Relaxed structures from a DFT study of these cases:
- an O vacancy near the interface of amorphous HfO2 on amorphous In3GaZn2O8
- an O vacancy with added N near the interface of amorphous HfO2 on amorphous In3GaZn2O8

They can include metastable forms and reference structures, such as a clean host or a free molecule. Learned potentials proposed many of the starting structures, and made any amorphous part.

A periodic cell (Ga10Hf40In30NO159Zn20, charge +4, net moment 1 μB), relaxed in r2SCAN:
260
Lattice="11 0 0 0 11 0 0 0 26.6804" pbc="T T T"
In 1.76 9.228 0.269
O 4.405 5.706 0.351
O 5.116 10.965 0.514
Ga 0.874 4.054 0.734
O 3.503 8.233 0.759
In 9.67 1.8 0.934
O 10.557 5.372 0.915
Zn 5.115 1.838 1.057
O 0.447 7.764 1.151
O 7.029 5.276 1.447
Zn 6.958 7.374 1.428
O 7.464 9.622 1.495
O 8.905 7.323 1.637
In 9.678 9.373 1.795
O 0.637 2.583 1.908
O 0.771 10.179 1.937
In 1.938 0.921 1.988
O 1.992 5.021 1.976
In 4.9 9.485 1.972
In 3.699 6.483 2.118
Zn 7.267 0.384 2.26
In 8.926 5.232 2.311
O 3.629 2.12 2.416
Ga 0.784 6.422 2.407
O 9.299 0.383 2.466
O 6.451 2.245 2.484
Zn 5.931 4.094 2.461
O 9.204 3.176 2.74
O 5.43 7.589 2.771
O 3.191 10.39 2.991
Zn 3.054 3.76 3.243
O 2.163 7.262 3.375
O 4.62 5.002 3.514
O 5.841 10.679 3.561
O 10.58 5.841 3.67
In 1.625 9.2 3.736
Zn 4.321 0.86 3.836
Zn 7.81 2.397 3.869
In 0.035 3.394 3.934
O 10.361 9.077 3.918
O 7.984 5.619 4.221
O 0.786 1.276 4.265
In 10.058 0.121 4.486
In 5.851 6.584 4.62
In 9.319 7.359 4.613
O 1.901 3.846 4.784
O 8.099 0.655 4.863
O 7.368 8.072 4.907
In 6.697 9.913 5.308
O 3.698 1.35 5.549
O 7.108 3.083 5.569
O 9.845 3.626 5.649
Ga 8.156 4.629 5.806
O 3.965 6.962 5.789
O 1.937 9.291 5.833
In 2.678 5.312 6.025
In 1.69 1.253 6.179
O 6.414 5.499 6.291
O 10.767 0.096 6.547
O 10.021 7.87 6.522
O 4.873 9.722 6.54
Zn 5.527 3.571 6.646
Ga 3.447 8.515 6.606
In 7.728 1.421 6.784
Zn 0.324 9.224 6.935
Ga 4.435 0.481 7.019
O 3.818 4.108 7.246
O 7.565 10.368 7.173
O 1.042 5.622 7.262
O 5.759 1.635 7.535
O 8.879 5.215 7.527
In 10.74 4.016 7.561
O 2.826 0.427 7.902
O 0.9 2.295 7.925
Ga 9.259 7.004 7.892
Zn 6.409 6.162 8.041
O 9.032 2.253 8.107
O 2.928 8.181 8.427
In 10.409 0.695 8.565
O 6.345 4.117 8.578
O 7.657 7.548 8.623
Zn 1.459 6.706 8.805
In 6.979 9.518 8.96
O 0.462 9.766 8.955
In 4.385 4.462 9.243
In 8.189 3.76 9.346
O 10.51 7.106 9.312
Zn 2.198 2.175 9.366
In 2.614 10.044 9.442
Zn 5.75 1.651 9.549
O 5.353 10.74 9.607
O 5.406 6.438 9.714
O 8.909 10.191 9.695
O 10.176 4.303 9.827
O 2.759 5.554 9.786
O 4.083 2.535 9.93
Ga 10.233 8.851 10.152
In 3.751 7.367 10.539
O 10.271 1.365 10.575
O 2.25 0.645 10.7
O 7.338 2.279 10.689
Ga 9.789 5.902 10.831
O 1.645 3.146 11.131
O 7.951 5.154 11.087
O 1.658 7.295 11.106
O 6.583 9.018 11.093
In 8.455 0.586 11.234
In 6.897 6.973 11.216
O 9.041 7.617 11.24
O 3.57 9.304 11.244
Ga 5.193 10.222 11.493
Zn 0.685 0.268 11.66
In 1.973 5.139 11.734
In 10.721 3.05 11.834
O 10.841 9.51 11.845
In 3.53 2.068 11.951
Zn 7.216 3.614 12.194
O 3.818 4.18 12.201
O 5.45 0.97 12.274
O 10.79 5.242 12.262
O 5.03 6.832 12.444
In 1.29 8.251 12.867
O 8.17 10.651 13.029
O 10.92 1.222 13.109
O 8.835 2.805 13.103
In 9.069 8.685 13.054
Ga 4.769 5.211 13.306
O 2.691 1.022 13.585
O 5.139 9.875 13.572
O 6.273 4.209 13.691
O 2.123 6.334 13.651
O 7.503 7.519 13.747
O 10.597 7.554 13.928
Zn 5.671 8.053 13.894
O 0.914 3.704 13.988
Hf 6.267 0.433 14.255
N 9.138 3.337 14.311
Hf 0.215 5.587 14.405
Zn 3.384 10.335 14.372
Zn 9.641 0.458 14.466
Hf 1.22 1.819 14.646
O 2.198 8.789 14.677
O 5.119 1.939 15.051
O 9.83 2.484 15.119
O 4.282 5.354 15.104
O 7.985 0.34 15.405
Zn 8.047 6.717 15.391
O 0.329 0.071 15.495
Hf 3.039 6.982 15.466
O 4.811 8.011 15.63
Hf 5.716 3.861 15.723
O 9.643 5.623 15.661
O 1.392 5.899 16.096
O 5.688 10.751 16.131
O 2.362 2.392 16.209
O 2.973 10.773 16.275
O 7.311 2.721 16.415
O 7.019 5.296 16.383
Hf 8.966 3.926 16.616
Hf 1.271 9.778 16.724
Hf 4.256 1.227 16.871
O 7.575 7.906 16.952
Hf 5.733 8.943 17.183
Hf 7.723 0.881 17.334
O 4.614 3.377 17.309
O 2.462 7.913 17.334
O 10.714 8.226 17.35
O 10.969 3.978 17.497
O 9.426 10.666 17.693
Hf 1.876 3.312 17.894
Hf 0.803 6.598 17.94
O 9.171 2.103 18.173
O 5.866 1.236 18.316
O 8.577 4.73 18.328
Hf 8.959 8.778 18.332
Hf 6.969 6.061 18.352
O 5.253 7.375 18.398
O 4.443 9.894 18.51
O 7.154 9.99 18.471
O 1.221 10.658 18.492
O 3.272 1.888 18.665
O 2.143 5.111 18.791
O 0.804 2.117 19.126
Hf 10.412 0.536 19.268
O 5.912 4.809 19.318
Hf 5.17 2.993 19.448
Hf 10.038 3.655 19.478
O 10.67 5.846 19.531
O 8.264 7.181 19.484
Hf 3.62 8.16 19.466
O 1.488 7.656 19.716
O 9.996 9.41 19.973
Hf 5.856 10.705 20.038
Hf 2.448 0.677 20.121
O 6.779 2.418 20.466
O 4.462 1.025 20.717
O 9.754 1.924 20.695
O 3.601 6.555 20.707
O 2.658 9.697 20.742
O 8.72 4.478 20.78
Hf 1.517 5.7 20.759
O 5.033 9.021 20.898
O 0.566 0.158 21.019
O 0.463 3.943 21.061
O 4.256 3.675 21.154
Hf 9.264 6.341 21.173
Hf 0.659 9.052 21.238
O 7.321 10.62 21.341
O 2.246 1.896 21.742
O 0.105 6.948 21.881
Hf 7.463 3.425 21.982
Hf 0.245 2.09 22.133
O 8.007 7.614 22.095
Hf 4.423 5.472 22.264
O 6.434 5.171 22.386
O 2.263 5.591 22.612
Hf 3.883 9.107 22.635
Hf 4.128 2.126 22.665
Hf 8.185 9.525 22.679
O 1.946 8.535 22.836
O 10.207 9.374 22.797
O 4.205 0.003 23.115
O 8.898 5.402 23.109
O 6.187 2.312 23.24
O 8.92 2.593 23.254
O 4.799 7.353 23.288
O 4.058 4.021 23.646
O 0.591 0.643 23.732
O 0.455 3.221 23.822
Hf 7.287 6.574 23.831
Hf 1.375 6.847 23.899
O 7.281 8.633 24.284
O 8.628 10.912 24.254
Hf 9.748 4.182 24.54
O 3.217 1.795 24.554
Hf 7.527 1.688 24.691
Hf 10.506 10.217 24.714
O 6.151 0.165 24.923
O 10.948 5.878 24.932
O 3.745 9.171 24.875
O 5.774 5.77 24.997
O 2.823 6.287 25.111
Hf 4.149 0.094 25.268
Hf 1.2 1.863 25.276
O 0.598 8.473 25.26
O 8.066 3.498 25.476
O 8.414 6.265 25.536
Hf 3.9 4.287 25.619
Hf 4.519 7.359 25.618
Hf 7.295 9.876 26.099
O 10.88 0.523 26.216
O 10.627 3.098 26.198
O 9.307 9.127 26.233
O 5.34 3.101 26.325
O 2.207 3.471 26.283
Zn 6.793 4.674 26.315
Hf 10.057 7.09 26.375
O 2.424 0.286 26.527
O 7.949 0.943 26.649
O 6.065 8.268 26.586

A periodic cell (Ga10Hf40In30NO159Zn20, charge +3), relaxed in r2SCAN:
260
Lattice="11 0 0 0 11 0 0 0 26.6804" pbc="T T T"
In 1.766 9.248 0.305
O 4.402 5.711 0.364
O 5.137 10.961 0.507
Ga 0.865 4.079 0.75
O 3.515 8.239 0.754
O 10.547 5.393 0.925
In 9.651 1.825 0.961
Zn 5.14 1.844 1.061
O 0.444 7.777 1.147
O 7.029 5.272 1.449
Zn 6.947 7.368 1.447
O 7.471 9.653 1.501
O 8.893 7.34 1.593
In 9.666 9.393 1.828
O 0.61 2.603 1.904
O 0.755 10.194 1.944
In 1.905 0.943 2.038
O 1.975 5.021 2.017
In 4.905 9.483 1.986
In 3.705 6.474 2.143
Zn 7.276 0.385 2.334
In 8.922 5.265 2.336
O 3.613 2.146 2.369
Ga 0.78 6.447 2.421
O 9.287 0.409 2.51
O 6.434 2.233 2.541
Zn 5.967 4.094 2.51
O 9.171 3.196 2.738
O 5.435 7.586 2.788
O 3.188 10.398 2.962
Zn 3.06 3.752 3.292
O 2.169 7.303 3.336
O 4.622 4.99 3.518
O 5.851 10.667 3.572
O 10.567 5.887 3.684
Zn 4.354 0.884 3.764
In 1.621 9.225 3.761
Zn 7.837 2.373 3.936
In 0.013 3.399 3.938
O 10.342 9.085 3.918
O 0.764 1.279 4.237
O 7.951 5.643 4.213
In 10.049 0.118 4.563
In 5.843 6.588 4.671
In 9.329 7.371 4.705
O 1.892 3.788 4.835
O 7.366 8.08 4.942
O 8.101 0.661 4.972
O 3.627 1.415 5.412
In 6.72 9.934 5.35
O 7.137 3.067 5.612
O 9.837 3.64 5.627
Ga 8.149 4.644 5.797
O 3.937 6.896 5.766
O 1.941 9.183 5.823
In 2.662 5.253 6.119
In 1.659 1.472 6.173
O 6.376 5.452 6.317
O 4.823 9.705 6.399
O 10.829 0.157 6.569
Zn 5.522 3.541 6.601
O 10.006 8.052 6.556
Ga 3.456 8.449 6.597
Ga 4.328 0.45 6.818
In 7.702 1.453 6.964
Zn 0.418 9.292 7.003
O 7.515 10.386 7.234
O 3.852 4.055 7.281
O 1.007 5.61 7.28
O 5.636 1.583 7.4
O 8.893 5.414 7.361
In 10.601 4.051 7.634
O 2.776 0.417 7.777
Ga 9.274 7.126 7.908
O 0.933 2.399 7.963
O 9.164 2.344 8.08
Zn 6.659 6.017 8.107
O 2.971 8.146 8.431
In 10.466 0.703 8.596
O 6.524 4.058 8.688
O 7.67 7.586 8.72
Zn 1.469 6.665 8.823
O 0.586 9.77 8.972
In 7.019 9.618 9.05
In 4.529 4.424 9.249
O 10.538 7.119 9.306
Zn 5.45 1.388 9.391
In 2.757 10.085 9.398
Zn 2.132 2.245 9.455
O 5 10.463 9.579
O 2.83 5.463 9.744
O 5.445 6.42 9.691
O 9.025 10.111 9.706
O 7.304 1.359 9.79
In 8.165 3.358 9.755
O 10.083 4.341 9.772
O 4.046 2.538 9.947
Ga 10.34 8.846 10.158
In 3.762 7.333 10.453
O 10.422 1.264 10.6
O 2.339 0.644 10.705
Ga 9.792 5.885 10.808
O 1.647 7.178 11.047
In 6.943 7.045 11.118
O 6.62 9.107 11.118
O 7.961 5.229 11.183
In 8.499 0.572 11.254
O 1.604 3.103 11.296
O 9.107 7.625 11.274
O 3.447 9.18 11.401
Ga 5.104 10.149 11.537
Zn 0.775 0.246 11.685
In 2.005 5.105 11.674
O 8.601 2.682 11.914
O 10.95 9.482 11.856
In 3.553 2.027 11.989
In 10.688 2.929 12.045
O 5.466 0.933 12.265
O 3.846 4.125 12.254
O 10.805 5.221 12.276
O 5.091 6.789 12.43
Zn 7.697 4.075 12.739
In 1.468 8.285 12.768
In 9.123 8.723 13.057
O 8.222 10.688 13.125
O 0.042 1.12 13.253
Ga 4.798 5.19 13.317
O 5.211 9.794 13.504
O 2.822 0.862 13.597
O 2.123 6.284 13.612
O 7.569 7.572 13.794
O 6.356 4.369 13.915
O 10.68 7.668 13.943
Zn 5.712 7.98 13.888
Hf 6.199 0.438 14.24
O 0.442 3.606 14.177
Hf 0.131 5.765 14.319
Zn 9.51 0.52 14.494
Zn 3.538 10.178 14.456
O 2.259 8.733 14.674
Hf 1.345 1.283 14.887
O 9.467 2.528 14.851
O 5.194 1.999 15.142
O 4.174 5.273 15.088
N 10.8 2.847 15.243
O 9.394 5.424 15.283
Zn 7.902 6.701 15.448
Hf 3.022 6.926 15.447
O 7.793 0.391 15.547
O 4.81 7.933 15.627
O 0.114 10.771 15.552
Hf 5.704 3.962 15.875
O 1.257 5.999 16.042
O 5.301 10.634 15.953
O 2.376 2.498 16.172
O 2.656 10.969 16.172
O 7.379 2.932 16.548
Hf 9.278 3.817 16.536
O 6.662 5.587 16.486
Hf 4.18 1.248 16.827
Hf 1.2 9.633 16.82
O 7.607 7.994 16.976
Hf 5.721 8.941 17.159
O 2.44 7.898 17.343
Hf 7.743 1.056 17.409
O 4.47 3.451 17.392
O 10.679 8.2 17.43
O 0.132 4.266 17.645
O 9.378 10.767 17.795
Hf 2.022 3.378 17.909
Hf 0.784 6.517 17.978
O 9.351 2.224 18.101
O 8.69 4.896 18.13
O 5.833 1.275 18.214
Hf 7.021 6.074 18.413
O 5.263 7.44 18.436
Hf 8.927 8.847 18.381
O 7.098 10.061 18.44
O 4.385 9.932 18.47
O 1.207 10.639 18.523
O 3.278 1.847 18.657
O 2.232 5.2 18.835
O 0.864 2.182 19.097
Hf 10.459 0.619 19.282
O 5.971 4.782 19.342
Hf 5.176 2.991 19.457
Hf 10.08 3.781 19.479
O 8.284 7.271 19.541
Hf 3.618 8.192 19.468
O 10.679 5.911 19.627
O 1.492 7.691 19.75
O 10.01 9.469 20.012
Hf 5.852 10.718 20.024
Hf 2.46 0.7 20.144
O 6.831 2.375 20.396
O 4.48 1.064 20.712
O 9.771 2.015 20.677
O 8.652 4.565 20.68
Hf 1.55 5.771 20.807
O 3.625 6.613 20.756
O 2.664 9.735 20.763
O 5.034 9.062 20.885
O 0.576 0.221 21.042
O 0.476 4.001 21.078
O 4.288 3.698 21.16
Hf 9.276 6.391 21.214
Hf 0.66 9.094 21.251
O 7.312 10.623 21.333
O 2.261 1.944 21.75
Hf 7.494 3.424 21.929
O 0.127 6.995 21.938
Hf 0.253 2.143 22.147
O 8.003 7.647 22.125
Hf 4.451 5.497 22.288
O 6.457 5.167 22.395
O 2.287 5.626 22.647
Hf 3.9 9.123 22.647
Hf 4.137 2.152 22.681
Hf 8.187 9.56 22.695
O 10.21 9.407 22.815
O 1.967 8.573 22.855
O 4.195 0.028 23.115
O 8.915 5.415 23.079
O 6.209 2.329 23.185
O 8.934 2.629 23.223
O 4.851 7.373 23.289
O 0.586 0.686 23.745
O 4.075 4.039 23.657
O 0.462 3.262 23.834
Hf 7.282 6.595 23.84
Hf 1.379 6.892 23.926
O 8.633 10.955 24.247
O 7.283 8.667 24.299
O 3.222 1.825 24.568
Hf 9.751 4.223 24.551
Hf 7.529 1.714 24.677
Hf 10.507 10.25 24.735
O 6.147 0.205 24.915
O 10.955 5.91 24.946
O 3.781 9.186 24.87
O 5.775 5.783 25.009
O 2.836 6.315 25.12
Hf 4.145 0.114 25.279
Hf 1.195 1.889 25.298
O 0.607 8.511 25.272
O 8.054 3.528 25.444
O 8.429 6.263 25.509
Hf 3.901 4.299 25.634
Hf 4.528 7.376 25.642
Hf 7.284 9.914 26.119
O 10.876 0.555 26.233
O 10.611 3.122 26.2
O 9.3 9.161 26.232
O 5.345 3.101 26.315
O 2.195 3.508 26.289
Zn 6.787 4.674 26.326
Hf 10.047 7.125 26.389
O 2.421 0.299 26.526
O 7.95 0.981 26.634
O 6.082 8.277 26.6

A periodic cell (Ga10Hf40In30NO159Zn20, charge +2, net moment 1 μB), relaxed in r2SCAN:
260
Lattice="11 0 0 0 11 0 0 0 26.6804" pbc="T T T"
O 4.352 5.729 0.342
In 1.725 9.256 0.287
O 5.083 10.98 0.511
Ga 0.836 4.081 0.742
O 3.471 8.25 0.738
O 10.51 5.391 0.914
In 9.622 1.83 0.951
Zn 5.075 1.855 1.061
O 0.401 7.783 1.135
O 6.991 5.287 1.438
Zn 6.909 7.386 1.44
O 7.43 9.643 1.491
O 8.856 7.333 1.608
In 9.632 9.378 1.808
O 0.572 2.613 1.905
O 0.716 10.197 1.936
In 1.865 0.949 2.03
O 1.938 5.028 2.006
In 4.859 9.489 1.97
In 3.662 6.485 2.124
Zn 7.233 0.395 2.295
In 8.878 5.251 2.328
O 3.566 2.157 2.386
Ga 0.735 6.447 2.407
O 9.249 0.395 2.475
O 6.393 2.238 2.528
Zn 5.92 4.093 2.462
O 9.128 3.185 2.746
O 5.386 7.591 2.776
O 3.142 10.403 2.959
Zn 3.02 3.774 3.303
O 2.123 7.31 3.312
O 4.592 4.994 3.484
O 5.802 10.677 3.548
O 10.524 5.872 3.669
Zn 4.302 0.884 3.773
In 1.581 9.223 3.751
Zn 7.759 2.402 3.946
In 10.982 3.414 3.948
O 10.297 9.067 3.908
O 0.709 1.287 4.22
O 7.902 5.604 4.228
In 9.985 0.115 4.503
In 5.787 6.547 4.656
In 9.26 7.351 4.668
O 1.862 3.836 4.841
O 8.037 0.655 4.922
O 7.299 8.053 4.901
In 6.659 9.907 5.313
O 3.541 1.374 5.424
O 9.801 3.646 5.632
O 7.065 3.059 5.651
O 3.882 6.859 5.738
Ga 8.092 4.622 5.831
O 1.903 9.16 5.818
In 1.576 1.353 6.166
In 2.631 5.223 6.203
O 6.317 5.446 6.341
O 4.768 9.685 6.36
O 10.756 0.063 6.494
O 9.911 7.941 6.551
Ga 3.422 8.408 6.595
Ga 4.266 0.413 6.819
Zn 5.495 3.55 6.818
In 7.647 1.399 6.916
Zn 0.335 9.176 6.946
O 7.502 10.328 7.185
O 5.587 1.537 7.384
O 8.807 5.317 7.434
O 1.021 5.542 7.434
O 3.812 4.149 7.486
In 10.568 3.998 7.642
O 2.741 0.39 7.826
O 0.867 2.316 7.912
Ga 9.142 7.064 7.925
O 9.099 2.29 8.047
Zn 6.462 6.011 8.133
O 3 8.069 8.418
In 10.365 0.561 8.516
O 7.543 7.555 8.746
O 6.368 4.019 8.764
O 0.563 9.722 8.859
Zn 1.407 6.647 8.972
In 7.045 9.668 9.067
Zn 2.154 2.045 9.333
O 10.398 6.981 9.28
Zn 5.431 1.293 9.37
In 2.683 9.948 9.408
In 4.37 4.439 9.511
O 4.951 10.367 9.594
O 7.299 1.105 9.678
In 8.046 3.273 9.681
O 5.338 6.388 9.739
O 9.103 9.972 9.688
O 10.033 4.219 9.797
O 4.032 2.442 9.891
O 2.693 5.596 10.19
Ga 10.543 8.74 10.224
O 10.433 1.19 10.47
In 3.725 7.367 10.603
O 2.338 0.512 10.705
O 1.33 7.846 10.721
Ga 9.765 5.863 10.794
In 6.975 7.065 11.028
In 8.556 0.455 11.206
O 1.671 2.993 11.164
O 7.949 5.221 11.151
O 6.664 9.128 11.163
O 9.136 7.608 11.309
In 10.623 3.012 11.58
O 3.512 9.152 11.581
Ga 5.136 10.135 11.562
Zn 0.762 0.319 11.726
O 8.502 2.598 11.72
In 3.591 1.943 11.914
O 10.829 9.633 12.017
O 4.08 4.064 12.15
In 2.063 4.816 12.078
O 5.482 0.916 12.229
O 10.806 5.172 12.223
O 5.206 6.834 12.439
Zn 7.808 4.014 12.705
In 1.367 8.299 12.758
O 10.876 1.435 13.075
In 9.137 8.712 13.074
O 8.218 10.693 13.1
Ga 4.956 5.202 13.251
O 2.678 0.978 13.548
O 2.208 6.443 13.474
O 5.205 9.898 13.65
O 1.309 3.861 13.948
O 6.461 4.333 13.879
O 10.689 7.494 13.871
O 7.597 7.657 13.918
Zn 5.743 8.057 13.909
Hf 6.33 0.494 14.216
Zn 3.398 10.326 14.34
Zn 9.694 0.61 14.425
Hf 0.125 5.588 14.384
O 9.599 3.718 14.455
Hf 1.249 1.951 14.593
O 2.185 8.804 14.678
O 4.289 5.371 15.004
O 5.167 2.007 15.076
N 10.185 2.764 15.271
O 0.379 0.1 15.429
O 8.051 0.653 15.366
Hf 3.056 7.018 15.394
Zn 8.109 6.821 15.506
O 4.829 8.032 15.647
Hf 5.71 3.957 15.807
O 9.732 5.84 15.866
O 1.42 5.93 15.99
O 5.825 10.819 16.146
O 2.363 2.362 16.23
O 3.06 10.75 16.27
O 6.976 5.432 16.437
O 7.326 2.87 16.489
Hf 9.028 4.002 16.604
Hf 1.296 9.81 16.665
Hf 4.274 1.248 16.853
O 7.58 7.998 17.022
Hf 5.741 9 17.183
Hf 7.738 0.979 17.321
O 4.515 3.473 17.339
O 2.464 7.896 17.311
O 10.738 8.293 17.357
O 0.061 4.161 17.561
O 9.428 10.742 17.663
Hf 0.754 6.562 17.844
Hf 1.965 3.368 17.891
O 9.218 2.183 18.175
O 5.872 1.317 18.301
Hf 8.986 8.857 18.341
O 8.604 4.805 18.351
Hf 6.998 6.122 18.393
O 5.267 7.441 18.423
O 4.447 9.954 18.51
O 7.172 10.075 18.503
O 1.245 10.714 18.451
O 3.303 1.907 18.667
O 2.178 5.201 18.775
O 0.846 2.188 19.102
Hf 10.45 0.61 19.225
O 5.924 4.85 19.324
Hf 3.592 8.199 19.422
Hf 5.176 3.036 19.453
Hf 10.064 3.727 19.472
O 10.676 5.903 19.548
O 8.301 7.261 19.514
O 1.463 7.713 19.701
O 10.002 9.514 19.972
Hf 5.87 10.747 20.041
Hf 2.468 0.708 20.104
O 6.789 2.462 20.473
O 4.476 1.072 20.724
O 9.791 1.972 20.683
Hf 1.518 5.778 20.723
O 3.598 6.627 20.706
O 2.666 9.731 20.726
O 8.736 4.515 20.798
O 5.04 9.075 20.894
O 0.594 0.211 20.996
O 4.249 3.72 21.149
O 0.488 3.998 21.058
Hf 9.268 6.383 21.18
Hf 0.663 9.102 21.213
O 7.303 10.676 21.382
O 2.259 1.937 21.731
O 0.095 7.004 21.892
Hf 7.461 3.476 21.988
Hf 0.268 2.139 22.115
O 7.998 7.646 22.107
Hf 4.398 5.515 22.257
O 6.411 5.211 22.383
O 2.251 5.65 22.592
Hf 3.885 9.14 22.616
Hf 4.122 2.163 22.666
Hf 8.177 9.559 22.686
O 1.943 8.581 22.823
O 10.2 9.422 22.788
O 4.176 0.039 23.113
O 8.866 5.429 23.116
O 6.173 2.356 23.24
O 8.898 2.626 23.257
O 4.805 7.386 23.281
O 4.032 4.06 23.637
O 0.582 0.681 23.73
O 0.437 3.258 23.82
Hf 7.253 6.609 23.828
Hf 1.345 6.894 23.881
O 7.261 8.669 24.286
O 8.61 10.944 24.258
Hf 9.727 4.21 24.541
O 3.203 1.839 24.562
Hf 7.508 1.715 24.687
Hf 10.493 10.253 24.712
O 6.124 0.198 24.921
O 10.919 5.918 24.922
O 3.739 9.198 24.86
O 5.741 5.792 24.998
O 2.796 6.32 25.086
Hf 4.119 0.121 25.269
Hf 1.173 1.893 25.284
O 0.582 8.514 25.252
O 8.04 3.523 25.476
O 8.376 6.287 25.531
Hf 3.87 4.308 25.614
Hf 4.485 7.385 25.617
Hf 7.266 9.904 26.104
O 10.846 0.559 26.215
O 10.594 3.122 26.195
O 9.279 9.155 26.226
O 5.308 3.126 26.332
O 2.168 3.513 26.282
Zn 6.766 4.699 26.307
Hf 10.016 7.116 26.371
O 2.387 0.311 26.518
O 7.918 0.972 26.646
O 6.04 8.285 26.58
